Relaxed structures: P63/mmc Co(0001) on Fm-3m Li3Sb(111)

13 cells of Co(0001) on 4 of Li3Sb(111), with [2-750] along [10-1]; the film is strained by +3.8% and +3.8% in the plane and −4.2% along its normal. The learned potential PET-MAD placed the film on the substrate, for up to three pairs of terminations. DFT then relaxed up to 6 Å on each side of the interface, with the rest of the substrate held and the rest of the film rigid, and the same atoms of each slab alone.

The interface (Co78Li72Sb24), relaxed in r2SCAN+rVV10:
174
Lattice="-9.2287 0 0 4.6144 -7.9923 0 0 0 46.08" pbc="T T F"
Li 2.293 -4.01 6.83
Li -0.014 -0.013 6.83
Li -2.163 -6.582 7.254
Li -4.47 -2.586 7.254
Li 2.133 -6.767 7.362
Li -0.175 -2.771 7.362
Sb -4.688 -5.374 7.982
Sb -6.995 -1.378 7.982
Sb 0.051 -5.304 8.241
Sb -2.256 -1.308 8.241
Li -2.347 -4.027 8.866
Li -4.654 -0.03 8.866
Li -4.604 -7.988 9.268
Li -6.911 -3.992 9.268
Li 2.213 -6.719 10.069
Li -2.199 -6.615 10.12
Li -0.094 -2.723 10.069
Li -4.506 -2.619 10.12
Li -4.626 -5.342 10.931
Li -6.934 -1.346 10.931
Li 0.023 -5.318 11.03
Li -2.284 -1.322 11.03
Sb -2.307 -3.996 11.937
Sb 2.307 -3.996 11.937
Sb -4.614 0 11.937
Sb 0 0 11.937
Li -2.307 -6.66 12.879
Li 2.307 -6.66 12.879
Li -4.614 -2.664 12.879
Li 0 -2.664 12.879
Li -4.614 -5.328 13.821
Li 0 -5.328 13.821
Li -6.921 -1.332 13.821
Li -2.307 -1.332 13.821
Li -2.307 -3.996 14.763
Li 2.307 -3.996 14.763
Li -4.614 0 14.763
Li 0 0 14.763
Sb -2.307 -6.66 15.704
Sb 2.307 -6.66 15.704
Sb -4.614 -2.664 15.704
Sb 0 -2.664 15.704
Li -4.614 -5.328 16.646
Li 0 -5.328 16.646
Li -6.921 -1.332 16.646
Li -2.307 -1.332 16.646
Li -2.307 -3.996 17.588
Li 2.307 -3.996 17.588
Li -4.614 0 17.588
Li 0 0 17.588
Li -2.307 -6.66 18.53
Li 2.307 -6.66 18.53
Li -4.614 -2.664 18.53
Li 0 -2.664 18.53
Sb -4.614 -5.328 19.472
Sb 0 -5.328 19.472
Sb -6.921 -1.332 19.472
Sb -2.307 -1.332 19.472
Li -2.307 -3.996 20.414
Li 2.307 -3.996 20.414
Li -4.614 0 20.414
Li 0 0 20.414
Li -2.307 -6.66 21.356
Li 2.307 -6.66 21.356
Li -4.614 -2.664 21.356
Li 0 -2.664 21.356
Li -4.614 -5.328 22.298
Li 0 -5.328 22.298
Li -6.921 -1.332 22.298
Li -2.307 -1.332 22.298
Sb -2.389 -3.96 23.11
Sb -4.61 -0.012 23.11
Sb -6.901 -3.962 23.205
Sb 4.576 -7.957 23.263
Li -0.079 -2.633 23.988
Li 2.245 -6.664 24.132
Li -2.296 -6.691 24.202
Li -4.656 -2.57 24.18
Li -4.667 -5.194 25.006
Li -2.255 -1.414 24.974
Li -7.108 -1.728 25.201
Li 0.99 -4.635 25.431
Li -1.882 -4.209 25.591
Li -0.028 -7.81 25.687
Li 4.352 -7.774 26.162
Sb -0.228 -2.453 26.874
Sb -2.757 -6.248 27.061
Sb 1.961 -6.496 27.179
Sb -4.945 -2.224 27.221
Li -5.101 -5.006 27.709
Li 2.019 -3.678 27.708
Li -2.454 -1.114 27.707
Li -7.356 -0.82 27.74
Li -0.364 -5.017 27.762
Li -2.7 -3.626 27.824
Li -0.478 -7.533 27.921
Co -2.367 -6.885 29.728
Co -0.951 -2.009 29.718
Co -4.861 -7.487 29.797
Co 2.584 -5.619 29.762
Co -5.878 -3.201 29.791
Co -3.497 -2.508 29.828
Co 0.161 -6.255 29.931
Co -4.054 -5.063 29.904
Co 0.771 -3.78 29.909
Co -5.273 -0.817 29.872
Co -2.741 -0.011 29.855
Co -1.665 -4.453 29.955
Co -7.752 -1.406 29.987
Co -3.44 -7.871 31.717
Co -0.971 -7.302 31.712
Co -5.232 -6.052 31.695
Co 2.258 -4.201 31.706
Co -4.496 -3.604 31.725
Co -2.045 -2.954 31.712
Co -3.778 -1.101 31.731
Co -1.295 -0.544 31.667
Co 1.57 -6.65 31.766
Co -2.715 -5.484 31.771
Co -0.236 -4.833 31.791
Co 0.403 -2.373 31.78
Co -6.278 -1.782 31.768
Co -4.885 -7.499 33.722
Co 0.09 -6.281 33.745
Co 2.577 -5.643 33.744
Co -4.171 -5.045 33.732
Co -1.691 -4.41 33.741
Co 0.814 -3.806 33.749
Co -5.942 -3.197 33.748
Co -3.47 -2.584 33.736
Co -0.985 -1.96 33.749
Co -7.718 -1.342 33.735
Co -5.227 -0.736 33.741
Co -2.74 -0.125 33.732
Co -2.385 -6.896 33.752
Co -3.458 -7.909 35.668
Co -0.973 -7.294 35.668
Co 1.511 -6.679 35.668
Co -5.233 -6.064 35.668
Co -2.748 -5.45 35.668
Co -0.264 -4.835 35.668
Co 2.221 -4.22 35.668
Co -4.523 -3.605 35.668
Co -2.038 -2.99 35.668
Co 0.446 -2.376 35.668
Co -6.298 -1.761 35.668
Co -3.813 -1.146 35.668
Co -1.328 -0.531 35.668
Co -4.878 -7.499 37.586
Co -2.393 -6.884 37.586
Co 0.091 -6.269 37.586
Co 2.576 -5.655 37.586
Co -4.168 -5.04 37.586
Co -1.683 -4.425 37.586
Co 0.801 -3.81 37.586
Co -5.943 -3.195 37.586
Co -3.458 -2.581 37.586
Co -0.974 -1.966 37.586
Co -7.718 -1.351 37.586
Co -5.233 -0.736 37.586
Co -2.748 -0.121 37.586
Co -3.458 -7.909 39.504
Co -0.973 -7.294 39.504
Co 1.511 -6.679 39.504
Co -5.233 -6.064 39.504
Co -2.748 -5.45 39.504
Co -0.264 -4.835 39.504
Co 2.221 -4.22 39.504
Co -4.523 -3.605 39.504
Co -2.038 -2.99 39.504
Co 0.446 -2.376 39.504
Co -6.298 -1.761 39.504
Co -3.813 -1.146 39.504
Co -1.328 -0.531 39.504

The strained slab of P63/mmc Co(0001) alone (Co78), relaxed in r2SCAN+rVV10:
78
Lattice="-9.2287 0 0 4.6144 -7.9923 0 0 0 23.04" pbc="T T F"
Co -4.869 -7.471 6.68
Co -2.385 -6.856 6.68
Co 0.1 -6.242 6.68
Co 2.585 -5.627 6.68
Co -4.159 -5.012 6.68
Co -1.675 -4.397 6.68
Co 0.81 -3.782 6.68
Co -5.934 -3.167 6.68
Co -3.449 -2.553 6.68
Co -0.965 -1.938 6.68
Co -7.709 -1.323 6.68
Co -5.224 -0.708 6.68
Co -2.739 -0.093 6.68
Co -3.443 -7.879 8.55
Co -0.958 -7.264 8.55
Co 1.527 -6.649 8.55
Co -5.217 -6.035 8.55
Co -2.733 -5.42 8.55
Co -0.248 -4.805 8.55
Co 2.237 -4.19 8.55
Co -4.508 -3.576 8.55
Co -2.023 -2.961 8.55
Co 0.462 -2.346 8.55
Co -6.282 -1.731 8.55
Co -3.798 -1.116 8.55
Co -1.313 -0.502 8.55
Co -4.876 -7.476 10.558
Co -2.391 -6.861 10.558
Co 0.094 -6.247 10.558
Co 2.578 -5.632 10.558
Co -4.166 -5.017 10.558
Co -1.681 -4.402 10.558
Co 0.804 -3.788 10.558
Co -5.94 -3.173 10.558
Co -3.456 -2.558 10.558
Co -0.971 -1.943 10.558
Co -7.715 -1.328 10.558
Co -5.231 -0.714 10.558
Co -2.746 -0.099 10.558
Co -3.453 -7.885 12.479
Co -0.969 -7.271 12.479
Co 1.516 -6.656 12.479
Co -5.228 -6.041 12.479
Co -2.744 -5.426 12.479
Co -0.259 -4.811 12.479
Co 2.226 -4.197 12.479
Co -4.518 -3.582 12.479
Co -2.034 -2.967 12.479
Co 0.451 -2.352 12.479
Co -6.293 -1.737 12.479
Co -3.808 -1.123 12.479
Co -1.324 -0.508 12.479
Co -4.873 -7.475 14.397
Co -2.389 -6.861 14.397
Co 0.096 -6.246 14.397
Co 2.581 -5.631 14.397
Co -4.163 -5.016 14.397
Co -1.679 -4.402 14.397
Co 0.806 -3.787 14.397
Co -5.938 -3.172 14.397
Co -3.453 -2.557 14.397
Co -0.969 -1.942 14.397
Co -7.713 -1.327 14.397
Co -5.228 -0.713 14.397
Co -2.744 -0.098 14.397
Co -3.453 -7.885 16.315
Co -0.969 -7.271 16.315
Co 1.516 -6.656 16.315
Co -5.228 -6.041 16.315
Co -2.744 -5.426 16.315
Co -0.259 -4.811 16.315
Co 2.226 -4.197 16.315
Co -4.518 -3.582 16.315
Co -2.034 -2.967 16.315
Co 0.451 -2.352 16.315
Co -6.293 -1.737 16.315
Co -3.808 -1.123 16.315
Co -1.324 -0.508 16.315
